Relaxed structures: C2/m CuAl(001) on Pn-3m Ag2O(110)

4 cells of CuAl(001) on 3 of Ag2O(110), with [010] along [1-11]; the film is strained by +0.8% and −2.9% in the plane and +1.3% along its normal. The learned potential PET-MAD placed the film on the substrate, for up to three pairs of terminations. DFT then relaxed up to 6 Å on each side of the interface, with the rest of the substrate held and the rest of the film rigid, and the same atoms of each slab alone.

The interface (84 Ag, 60 Al, 60 Cu and 42 O atoms), relaxed in r2SCAN+rVV10:
246
Lattice="4.7286 6.6872 0 -9.4571 6.6872 0 0 0 51.84" pbc="T T F"
Ag -7.308 6.701 6.689
Ag -2.579 6.701 6.689
Ag 2.149 6.701 6.689
O -2.198 3.36 7.445
O -9.364 6.704 7.358
O -4.635 6.704 7.358
O 0.094 6.704 7.358
O -6.927 10.047 7.445
O -2.198 10.047 7.445
Ag -0.881 1.828 7.634
Ag -5.596 4.883 7.622
Ag -0.867 4.883 7.622
Ag -5.609 8.515 7.634
Ag -0.881 8.515 7.634
Ag -5.596 11.57 7.622
Ag -3.379 3.36 9.104
Ag 1.35 3.36 9.104
Ag -3.379 10.047 9.104
Ag -8.45 6.694 9.269
Ag -3.721 6.694 9.269
Ag 1.008 6.694 9.269
Ag -1.135 1.687 10.806
O -4.643 3.356 10.751
O 0.085 3.356 10.751
Ag -5.866 5.024 10.813
Ag -1.137 5.024 10.813
O -7.077 6.7 10.835
O -2.348 6.7 10.835
O 2.38 6.7 10.835
Ag -5.864 8.374 10.806
Ag -1.135 8.374 10.806
O -4.643 10.043 10.751
Ag -5.866 11.711 10.813
Ag -3.546 3.344 12.488
Ag 1.182 3.344 12.488
Ag -8.275 6.687 12.488
Ag -3.546 6.687 12.488
Ag 1.182 6.687 12.488
Ag -3.546 10.031 12.488
O 0 0 14.16
Ag -1.182 1.672 14.16
O -2.364 3.344 14.16
O 2.364 3.344 14.16
Ag -5.911 5.015 14.16
Ag -1.182 5.015 14.16
Ag 3.546 5.015 14.16
O -4.729 6.687 14.16
O 0 6.687 14.16
Ag -5.911 8.359 14.16
Ag -1.182 8.359 14.16
O -2.364 10.031 14.16
Ag -3.546 3.344 15.832
Ag 1.182 3.344 15.832
Ag -8.275 6.687 15.832
Ag -3.546 6.687 15.832
Ag 1.182 6.687 15.832
Ag -3.546 10.031 15.832
Ag -1.182 1.672 17.503
O -4.729 3.344 17.503
O 0 3.344 17.503
Ag -5.911 5.015 17.503
Ag -1.182 5.015 17.503
Ag 3.546 5.015 17.503
O -7.093 6.687 17.503
O -2.364 6.687 17.503
O 2.364 6.687 17.503
Ag -5.911 8.359 17.503
Ag -1.182 8.359 17.503
O -4.729 10.031 17.503
Ag -3.546 3.344 19.175
Ag 1.182 3.344 19.175
Ag -8.275 6.687 19.175
Ag -3.546 6.687 19.175
Ag 1.182 6.687 19.175
Ag -3.546 10.031 19.175
O 0 0 20.847
Ag -1.182 1.672 20.847
O -2.364 3.344 20.847
O 2.364 3.344 20.847
Ag -5.911 5.015 20.847
Ag -1.182 5.015 20.847
Ag 3.546 5.015 20.847
O -4.729 6.687 20.847
O 0 6.687 20.847
Ag -5.911 8.359 20.847
Ag -1.182 8.359 20.847
O -2.364 10.031 20.847
Ag -3.546 3.344 22.519
Ag 1.182 3.344 22.519
Ag -8.275 6.687 22.519
Ag -3.546 6.687 22.519
Ag 1.182 6.687 22.519
Ag -3.546 10.031 22.519
Ag -1.078 4.92 23.977
O -2.124 6.708 24.019
Ag -6.061 8.386 24.041
Ag -5.92 5.046 24.111
Ag -1.055 8.477 24.109
Ag -1.241 1.696 24.189
Ag 3.442 4.98 24.152
O 2.276 6.699 24.244
O -4.754 10.026 24.17
O 0.124 3.251 24.278
O -4.587 3.459 24.314
O -7.223 6.653 24.27
Ag -3.622 7.235 25.36
Ag -8.93 6.699 25.709
Ag 0.767 6.688 25.68
Ag -3.583 10.54 25.836
Ag -3.492 2.929 26.04
Ag 0.63 3.849 26.244
Ag -2.103 5.174 26.648
O -5.178 7.81 26.588
Ag -6.367 6.026 26.818
Ag 3.207 5.236 27.087
O -0.623 6.761 27.265
Ag -1.445 8.85 27.308
Ag -7.075 8.742 27.503
O -2.067 3.06 27.656
O -2.451 10.917 27.651
Ag -0.327 1.48 27.755
Ag -3.997 6.514 28.158
Ag 1.716 7.524 28.164
Ag -4.349 9.228 28.191
O 0.563 4.532 28.288
Al -0.255 6 28.855
Al -3.001 11.258 29.294
O -4.471 12.201 29.296
Al -2.336 3.179 29.406
Al 1.083 3.292 29.427
Al 3.52 6.427 29.63
Cu -8.174 7.373 29.667
Cu -0.011 8.874 29.736
Cu -5.951 10.569 29.725
Al -4.681 4.646 29.788
Al -2.339 8.059 29.763
Cu -2.403 5.586 29.893
Al -5.939 8.128 29.942
Cu -0.535 1.863 30.828
Cu 1.739 7.715 30.886
Cu -0.672 4.401 30.998
Cu 1.868 5.126 31.028
Cu -6.526 6.024 30.983
Cu -4.125 9.417 30.974
Cu -1.685 10.135 31.036
Cu -4.092 6.806 31.073
Al -8.21 7.245 32.252
Al 0.114 8.885 32.307
Al -5.805 10.555 32.307
Al 0.841 3.322 32.427
Al -2.288 5.522 32.378
Al 3.225 6.715 32.449
Al -5.058 5.005 32.543
Al -2.691 8.343 32.52
Al -1.936 2.788 32.649
Al 0.391 6.17 32.605
Al -3.139 11.194 32.68
Al -5.488 7.803 32.77
Cu -0.156 1.546 34.028
Cu -3.575 3.938 34.013
Cu 2.19 4.895 33.981
Cu -1.203 7.31 34.008
Cu -7.151 8.992 33.988
Cu -1.347 9.901 34.022
Cu -4.78 12.339 34
Cu -3.692 6.548 34.07
Cu -1.878 2.758 35.339
Al -1.841 5.24 35.32
Cu 0.487 6.101 35.339
Al -7.751 6.911 35.32
Cu -5.424 7.773 35.339
Al 0.524 8.583 35.32
Al -5.387 10.255 35.32
Cu -3.06 11.117 35.339
Al 0.453 3.618 35.357
Al -5.457 5.29 35.357
Al 2.818 6.961 35.357
Al -3.093 8.633 35.357
Cu -3.606 3.988 36.634
Cu -1.242 7.331 36.634
Cu -7.153 9.003 36.634
Cu -4.788 12.347 36.634
Cu -0.178 1.547 36.684
Cu 2.186 4.89 36.684
Cu -3.724 6.562 36.684
Cu -1.36 9.905 36.684
Al -1.819 2.73 37.977
Al 0.545 6.074 37.977
Al -5.366 7.746 37.977
Al -3.001 11.089 37.977
Al -2.239 5.521 38.179
Al -8.15 7.193 38.179
Al 0.125 8.865 38.179
Al -5.785 10.537 38.179
Al 0.886 3.295 38.386
Al -5.024 4.967 38.386
Al 3.251 6.638 38.386
Al -2.66 8.31 38.386
Cu -3.239 3.714 39.728
Cu -0.756 4.482 39.675
Cu -6.667 6.154 39.675
Cu -0.875 7.058 39.728
Cu 1.608 7.826 39.675
Cu -6.786 8.729 39.728
Cu -4.303 9.498 39.675
Cu -4.421 12.073 39.728
Al -1.371 2.403 40.999
Cu 0.942 3.27 41.004
Cu -4.968 4.942 41.004
Al 0.993 5.747 40.999
Al -2.646 5.808 41.034
Cu 3.307 6.614 41.004
Al -4.918 7.418 40.999
Al -8.557 7.48 41.034
Cu -2.604 8.286 41.004
Al -0.282 9.152 41.034
Al -6.192 10.823 41.034
Al -2.553 10.762 40.999
Cu -3.238 3.72 42.27
Cu -0.77 4.482 42.296
Cu -6.681 6.154 42.296
Cu -0.873 7.063 42.27
Cu 1.594 7.826 42.296
Cu -6.784 8.735 42.27
Cu -4.316 9.498 42.296
Cu -4.42 12.079 42.27
Al 1.037 3.202 43.656
Al -4.874 4.873 43.656
Al 3.401 6.545 43.656
Al -2.51 8.217 43.656
Al -1.929 2.793 43.981
Al -2.211 5.498 43.999
Al 0.435 6.137 43.981
Al -8.121 7.17 43.999
Al -5.476 7.809 43.981
Al 0.154 8.841 43.999
Al -5.757 10.513 43.999
Al -3.112 11.152 43.981
Cu -0.324 1.658 45.184
Cu -0.439 4.246 45.207
Cu 2.04 5.002 45.184
Cu -6.35 5.918 45.207
Cu -3.87 6.673 45.184
Cu 1.925 7.589 45.207
Cu -3.985 9.261 45.207
Cu -1.506 10.017 45.184

The strained slab of C2/m CuAl(001) alone (60 Al and 60 Cu atoms), relaxed in r2SCAN+rVV10:
120
Lattice="4.7286 6.6872 0 -9.4571 6.6872 0 0 0 28.8" pbc="T T F"
Al 1.236 3.071 6.671
Al -4.674 4.743 6.67
Cu -2.375 5.625 6.672
Al 3.6 6.415 6.67
Cu -8.286 7.296 6.672
Al -2.31 8.086 6.67
Cu -0.011 8.968 6.671
Cu -5.922 10.64 6.671
Al -2.46 3.176 6.802
Al -0.095 6.52 6.801
Al -6.006 8.192 6.801
Al -3.642 11.536 6.801
Cu -0.564 1.836 7.813
Cu 1.8 5.18 7.813
Cu -4.11 6.851 7.812
Cu -1.747 10.195 7.811
Cu -0.624 4.386 7.865
Cu -6.535 6.058 7.865
Cu 1.74 7.73 7.865
Cu -4.171 9.402 7.865
Al -2.294 5.566 9.189
Al -8.205 7.237 9.19
Al 0.07 8.91 9.189
Al -5.841 10.581 9.189
Al 0.838 3.352 9.425
Al -5.073 5.023 9.425
Al 3.203 6.695 9.425
Al -2.708 8.367 9.424
Al -1.925 2.796 9.653
Al 0.44 6.141 9.652
Al -5.471 7.812 9.652
Al -3.107 11.155 9.652
Cu -3.586 3.971 10.927
Cu -1.222 7.315 10.927
Cu -7.132 8.987 10.927
Cu -4.768 12.33 10.927
Cu -0.141 1.536 10.951
Cu 2.223 4.88 10.952
Cu -3.688 6.552 10.951
Cu -1.324 9.895 10.952
Al -1.836 5.242 12.239
Al -7.747 6.914 12.239
Al 0.528 8.585 12.239
Al -5.382 10.257 12.239
Cu -1.873 2.76 12.258
Al 0.458 3.62 12.277
Al -5.453 5.292 12.277
Cu 0.491 6.103 12.258
Al 2.822 6.964 12.277
Cu -5.419 7.775 12.258
Al -3.088 8.635 12.277
Cu -3.055 11.119 12.258
Cu -0.173 1.549 13.604
Cu -3.601 3.99 13.553
Cu 2.191 4.892 13.604
Cu -3.719 6.564 13.604
Cu -1.237 7.333 13.553
Cu -7.148 9.005 13.553
Cu -1.355 9.908 13.604
Cu -4.784 12.349 13.553
Al -1.814 2.733 14.896
Al 0.55 6.076 14.896
Al -5.361 7.748 14.896
Al -2.997 11.092 14.896
Al -2.234 5.524 15.098
Al -8.145 7.195 15.098
Al 0.13 8.867 15.098
Al -5.781 10.539 15.098
Al 0.891 3.297 15.305
Al -5.02 4.969 15.305
Al 3.255 6.641 15.305
Al -2.655 8.312 15.305
Cu -3.234 3.716 16.647
Cu -0.751 4.485 16.594
Cu -6.662 6.156 16.594
Cu -0.87 7.06 16.647
Cu 1.613 7.828 16.594
Cu -6.781 8.732 16.647
Cu -4.298 9.5 16.594
Cu -4.417 12.075 16.647
Al -1.366 2.405 17.919
Cu 0.947 3.273 17.923
Cu -4.964 4.944 17.923
Al 0.998 5.749 17.919
Cu 3.311 6.616 17.923
Al -4.913 7.42 17.919
Cu -2.599 8.288 17.923
Al -2.549 10.764 17.919
Al -2.641 5.81 17.953
Al -8.552 7.482 17.953
Al -0.277 9.154 17.953
Al -6.187 10.826 17.953
Cu -3.233 3.722 19.189
Cu -0.765 4.484 19.215
Cu -6.676 6.156 19.215
Cu -0.869 7.065 19.189
Cu 1.599 7.828 19.215
Cu -6.779 8.737 19.189
Cu -4.312 9.5 19.215
Cu -4.415 12.081 19.189
Al 1.042 3.204 20.575
Al -4.869 4.876 20.575
Al 3.406 6.547 20.575
Al -2.505 8.219 20.575
Al -1.925 2.796 20.9
Al -2.206 5.5 20.918
Al 0.44 6.139 20.9
Al -8.117 7.172 20.918
Al -5.471 7.811 20.9
Al 0.158 8.844 20.918
Al -5.752 10.515 20.918
Al -3.107 11.155 20.9
Cu -0.319 1.66 22.103
Cu -0.434 4.248 22.126
Cu 2.045 5.004 22.103
Cu -6.345 5.92 22.126
Cu -3.866 6.676 22.103
Cu 1.93 7.592 22.126
Cu -3.98 9.263 22.126
Cu -1.501 10.019 22.103

The interface (84 Ag, 60 Al, 60 Cu and 42 O atoms), relaxed in r2SCAN+rVV10:
246
Lattice="4.7286 6.6872 0 -9.4571 6.6872 0 0 0 51.2" pbc="T T F"
Ag -7.308 6.701 6.611
Ag -2.579 6.701 6.611
Ag 2.149 6.701 6.611
O -9.364 6.704 7.28
O -4.635 6.704 7.28
O 0.094 6.704 7.28
O -2.198 3.36 7.367
O -6.927 10.047 7.367
O -2.198 10.047 7.367
Ag -5.596 4.883 7.545
Ag -0.867 4.883 7.545
Ag -5.596 11.57 7.545
Ag -0.881 1.828 7.557
Ag -5.609 8.515 7.557
Ag -0.881 8.515 7.557
Ag -3.379 3.36 9.027
Ag 1.35 3.36 9.027
Ag -3.379 10.047 9.027
Ag -8.45 6.694 9.191
Ag -3.721 6.694 9.191
Ag 1.008 6.694 9.191
Ag -1.135 1.687 10.729
O -4.643 3.356 10.674
O 0.085 3.356 10.674
Ag -5.866 5.024 10.736
Ag -1.137 5.024 10.736
Ag -5.864 8.374 10.729
Ag -1.135 8.374 10.729
O -4.643 10.043 10.674
Ag -5.866 11.711 10.736
O -7.077 6.7 10.758
O -2.348 6.7 10.758
O 2.38 6.7 10.758
Ag -3.546 3.344 12.41
Ag 1.182 3.344 12.41
Ag -8.275 6.687 12.41
Ag -3.546 6.687 12.41
Ag 1.182 6.687 12.41
Ag -3.546 10.031 12.41
O 0 0 14.082
Ag -1.182 1.672 14.082
O -2.364 3.344 14.082
O 2.364 3.344 14.082
Ag -5.911 5.015 14.082
Ag -1.182 5.015 14.082
Ag 3.546 5.015 14.082
O -4.729 6.687 14.082
O 0 6.687 14.082
Ag -5.911 8.359 14.082
Ag -1.182 8.359 14.082
O -2.364 10.031 14.082
Ag -3.546 3.344 15.754
Ag 1.182 3.344 15.754
Ag -8.275 6.687 15.754
Ag -3.546 6.687 15.754
Ag 1.182 6.687 15.754
Ag -3.546 10.031 15.754
Ag -1.182 1.672 17.426
O -4.729 3.344 17.426
O 0 3.344 17.426
Ag -5.911 5.015 17.426
Ag -1.182 5.015 17.426
Ag 3.546 5.015 17.426
O -7.093 6.687 17.426
O -2.364 6.687 17.426
O 2.364 6.687 17.426
Ag -5.911 8.359 17.426
Ag -1.182 8.359 17.426
O -4.729 10.031 17.426
Ag -3.546 3.344 19.097
Ag 1.182 3.344 19.097
Ag -8.275 6.687 19.097
Ag -3.546 6.687 19.097
Ag 1.182 6.687 19.097
Ag -3.546 10.031 19.097
O 0 0 20.769
Ag -1.182 1.672 20.769
O -2.364 3.344 20.769
O 2.364 3.344 20.769
Ag -5.911 5.015 20.769
Ag -1.182 5.015 20.769
Ag 3.546 5.015 20.769
O -4.729 6.687 20.769
O 0 6.687 20.769
Ag -5.911 8.359 20.769
Ag -1.182 8.359 20.769
O -2.364 10.031 20.769
Ag -3.546 3.344 22.441
Ag 1.182 3.344 22.441
Ag -8.275 6.687 22.441
Ag -3.546 6.687 22.441
Ag 1.182 6.687 22.441
Ag -3.546 10.031 22.441
Ag -5.815 8.207 23.825
Ag -1.276 1.618 23.923
Ag 3.281 5.082 23.914
O -6.882 6.423 23.94
Ag -1.059 8.288 23.926
O -4.962 10.091 23.899
O -0.111 3.328 24.027
Ag -1.373 4.992 23.973
Ag -5.741 4.714 24.17
O -2.459 6.761 24.179
O -4.407 3.127 24.323
O 2.119 6.753 24.28
Ag -7.985 7.179 25.523
Ag -3.889 10.698 25.565
Ag 0.978 4.079 25.684
Ag -3.684 7.045 25.901
Ag 1.034 7.37 26.016
Ag -3.694 4.114 26.257
Ag -1.677 9.299 26.427
Ag -6.209 9.227 26.5
Ag -1.461 2.549 26.596
Ag 3.896 6.076 26.727
Ag -1.358 5.449 26.839
O 0.325 1.198 27.072
O 2.497 4.511 27.083
Ag -6.135 5.728 27.333
O -5.095 7.592 27.419
O -2.962 10.968 27.383
O -0.507 7.721 27.453
Ag 0.202 3.759 28.582
O -4.306 4.18 28.695
Ag 2.372 7.195 28.657
Ag -3.402 8.685 28.652
Cu -2.512 3.23 28.874
Cu 2.917 4.218 28.966
Cu -2.916 5.913 28.978
Cu -0.262 6.509 29.006
Cu -8.823 7.567 28.96
Cu -6.215 8.185 29.004
Cu -0.707 9.046 28.998
Cu -3.947 11.54 28.95
Al -0.995 2.007 30.433
Al -7.294 6.406 30.387
Al -4.267 4.238 30.502
Al -1.4 4.826 30.512
Al 1.394 5.342 30.494
Al -4.526 7 30.495
Al -5.039 9.861 30.522
Al -2.235 10.294 30.451
Al 1.702 2.545 30.649
Al 4.103 5.96 30.645
Al 0.903 8.178 30.59
Al -1.852 7.561 30.73
Cu -2.5 3.063 32.032
Cu -5.851 5.388 31.993
Cu 0.04 3.764 32.099
Cu -0.092 6.358 32.123
Cu 2.416 7.107 32.098
Cu -6.015 8.033 32.093
Cu -3.54 8.78 32.107
Cu -3.658 11.363 32.104
Al -0.611 1.711 33.384
Cu 1.733 2.54 33.388
Cu -4.177 4.225 33.405
Al 1.778 5.039 33.398
Al -1.84 5.075 33.417
Cu 4.112 5.904 33.398
Al -7.728 6.733 33.368
Al -4.153 6.709 33.383
Cu -1.809 7.568 33.4
Al 0.539 8.425 33.434
Al -5.395 10.098 33.436
Al -1.778 10.056 33.377
Cu -2.468 3.01 34.749
Cu 0.014 3.779 34.698
Cu -5.897 5.451 34.698
Cu -0.104 6.354 34.749
Cu 2.378 7.123 34.698
Cu -6.015 8.025 34.749
Cu -3.532 8.795 34.698
Cu -3.65 11.369 34.749
Al -4.11 4.194 36.042
Al -1.745 7.538 36.042
Al -7.656 9.209 36.042
Al -5.292 12.553 36.042
Al -0.983 1.97 36.244
Al 1.381 5.313 36.244
Al -4.529 6.985 36.244
Al -2.165 10.329 36.244
Al -1.404 4.758 36.451
Al -7.315 6.43 36.451
Al 0.96 8.102 36.451
Al -4.951 9.774 36.451
Cu 0.5 0.93 37.739
Cu 2.864 4.274 37.739
Cu -3.047 5.946 37.739
Cu -0.682 9.29 37.739
Cu 0.381 3.506 37.793
Cu -5.53 5.178 37.793
Cu 2.745 6.849 37.793
Cu -3.165 8.521 37.793
Al -1.383 2.253 39.105
Al -3.677 3.875 39.068
Cu -1.35 4.736 39.087
Al 0.981 5.597 39.105
Cu -7.261 6.408 39.087
Al -1.313 7.218 39.068
Al -4.93 7.268 39.105
Cu 1.014 8.08 39.087
Al -7.224 8.89 39.068
Cu -4.897 9.752 39.087
Al -2.566 10.612 39.105
Al -4.86 12.234 39.068
Cu 0.463 0.946 40.384
Cu 0.372 3.519 40.391
Cu 2.827 4.29 40.384
Cu -5.539 5.19 40.391
Cu -3.083 5.962 40.384
Cu 2.736 6.862 40.391
Cu -3.174 8.534 40.391
Cu -0.719 9.305 40.384
Al -1.294 4.696 41.66
Al -7.205 6.367 41.66
Al 1.07 8.039 41.66
Al -4.841 9.711 41.66
Al -4.054 4.139 41.89
Al -1.689 7.483 41.89
Al -7.6 9.155 41.89
Al -5.236 12.498 41.89
Al -0.928 1.93 42.134
Al 1.436 5.273 42.134
Al -4.474 6.945 42.134
Al -2.11 10.289 42.134
Cu -2.603 3.115 43.456
Cu -2.652 5.656 43.481
Cu -0.239 6.458 43.456
Cu -8.563 7.328 43.481
Cu -6.15 8.13 43.456
Cu -0.288 9 43.481
Cu -6.199 10.671 43.481
Cu -3.785 11.474 43.456
Al -0.771 4.327 44.539
Al -6.682 5.999 44.539
Al 1.593 7.671 44.539
Al -4.318 9.343 44.539
Cu -0.848 1.875 44.665
Al 1.46 2.748 44.664
Al -4.451 4.42 44.664
Cu 1.516 5.219 44.665
Al 3.824 6.092 44.664
Cu -4.394 6.891 44.665
Al -2.086 7.764 44.664
Cu -2.03 10.234 44.665

The strained slab of C2/m CuAl(001) alone (60 Al and 60 Cu atoms), relaxed in r2SCAN+rVV10:
120
Lattice="4.7286 6.6872 0 -9.4571 6.6872 0 0 0 28.8" pbc="T T F"
Cu -2.8 3.24 6.651
Cu -2.887 5.809 6.689
Cu -0.436 6.584 6.653
Cu -8.798 7.481 6.688
Cu -6.348 8.255 6.652
Cu -0.522 9.152 6.689
Cu -6.432 10.824 6.69
Cu -3.982 11.6 6.652
Al -1.243 4.647 7.823
Al -7.157 6.321 7.826
Al 1.121 7.99 7.822
Al -4.786 9.66 7.818
Al -1.022 1.983 7.864
Al 1.342 5.326 7.863
Al -4.57 6.996 7.864
Al -2.203 10.343 7.864
Al 1.627 2.617 8.183
Al -4.283 4.288 8.183
Al 3.991 5.96 8.182
Al -1.92 7.633 8.182
Cu -2.483 3.015 9.561
Cu 0.011 3.761 9.593
Cu -5.899 5.433 9.593
Cu -0.119 6.359 9.561
Cu 2.375 7.105 9.593
Cu -6.03 8.031 9.561
Cu -3.536 8.777 9.593
Cu -3.665 11.374 9.561
Al -0.604 1.69 10.828
Al 1.76 5.034 10.828
Al -4.15 6.705 10.828
Al -1.786 10.049 10.828
Cu 1.733 2.542 10.876
Cu -4.177 4.214 10.876
Al -1.849 5.073 10.855
Cu 4.098 5.886 10.876
Al -7.759 6.744 10.855
Cu -1.813 7.558 10.876
Al 0.516 8.416 10.855
Al -5.395 10.088 10.854
Cu -2.476 3.003 12.209
Cu 0.007 3.772 12.158
Cu -5.904 5.444 12.158
Cu -0.111 6.346 12.209
Cu 2.371 7.116 12.158
Cu -6.022 8.018 12.209
Cu -3.54 8.787 12.158
Cu -3.658 11.362 12.209
Al -4.117 4.187 13.502
Al -1.753 7.53 13.502
Al -7.663 9.202 13.502
Al -5.299 12.546 13.502
Al -0.99 1.962 13.703
Al 1.374 5.306 13.703
Al -4.537 6.978 13.703
Al -2.172 10.321 13.703
Al -1.412 4.751 13.91
Al -7.322 6.423 13.91
Al 0.953 8.095 13.91
Al -4.958 9.767 13.91
Cu 0.492 0.923 15.199
Cu 2.857 4.267 15.199
Cu -3.054 5.939 15.199
Cu -0.69 9.282 15.199
Cu 0.374 3.498 15.252
Cu -5.537 5.17 15.252
Cu 2.738 6.842 15.252
Cu -3.173 8.514 15.252
Al -3.685 3.868 16.528
Cu -1.358 4.729 16.546
Cu -7.268 6.401 16.546
Al -1.321 7.211 16.528
Cu 1.007 8.073 16.546
Al -7.231 8.883 16.528
Cu -4.904 9.745 16.546
Al -4.867 12.226 16.528
Al -1.391 2.246 16.565
Al 0.973 5.589 16.565
Al -4.937 7.261 16.565
Al -2.573 10.605 16.565
Cu 0.456 0.939 17.844
Cu 2.82 4.283 17.844
Cu -3.091 5.955 17.844
Cu -0.726 9.298 17.844
Cu 0.365 3.511 17.851
Cu -5.546 5.183 17.851
Cu 2.729 6.855 17.851
Cu -3.182 8.527 17.851
Al -1.302 4.688 19.119
Al -7.212 6.36 19.119
Al 1.063 8.032 19.119
Al -4.848 9.704 19.119
Al -4.061 4.132 19.35
Al -1.697 7.476 19.35
Al -7.607 9.147 19.35
Al -5.243 12.491 19.35
Al -0.935 1.922 19.593
Al 1.429 5.266 19.593
Al -4.482 6.938 19.593
Al -2.117 10.281 19.593
Cu -2.611 3.107 20.916
Cu -2.66 5.649 20.94
Cu -0.246 6.451 20.916
Cu -8.57 7.321 20.94
Cu -6.157 8.123 20.916
Cu -0.295 8.992 20.94
Cu -6.206 10.664 20.94
Cu -3.793 11.466 20.916
Al -0.779 4.32 21.999
Al -6.689 5.992 21.999
Al 1.586 7.664 21.999
Al -4.325 9.335 21.999
Cu -0.855 1.868 22.124
Al 1.453 2.741 22.123
Al -4.458 4.413 22.123
Cu 1.509 5.212 22.124
Al 3.817 6.085 22.123
Cu -4.402 6.883 22.124
Al -2.094 7.756 22.123
Cu -2.037 10.227 22.124
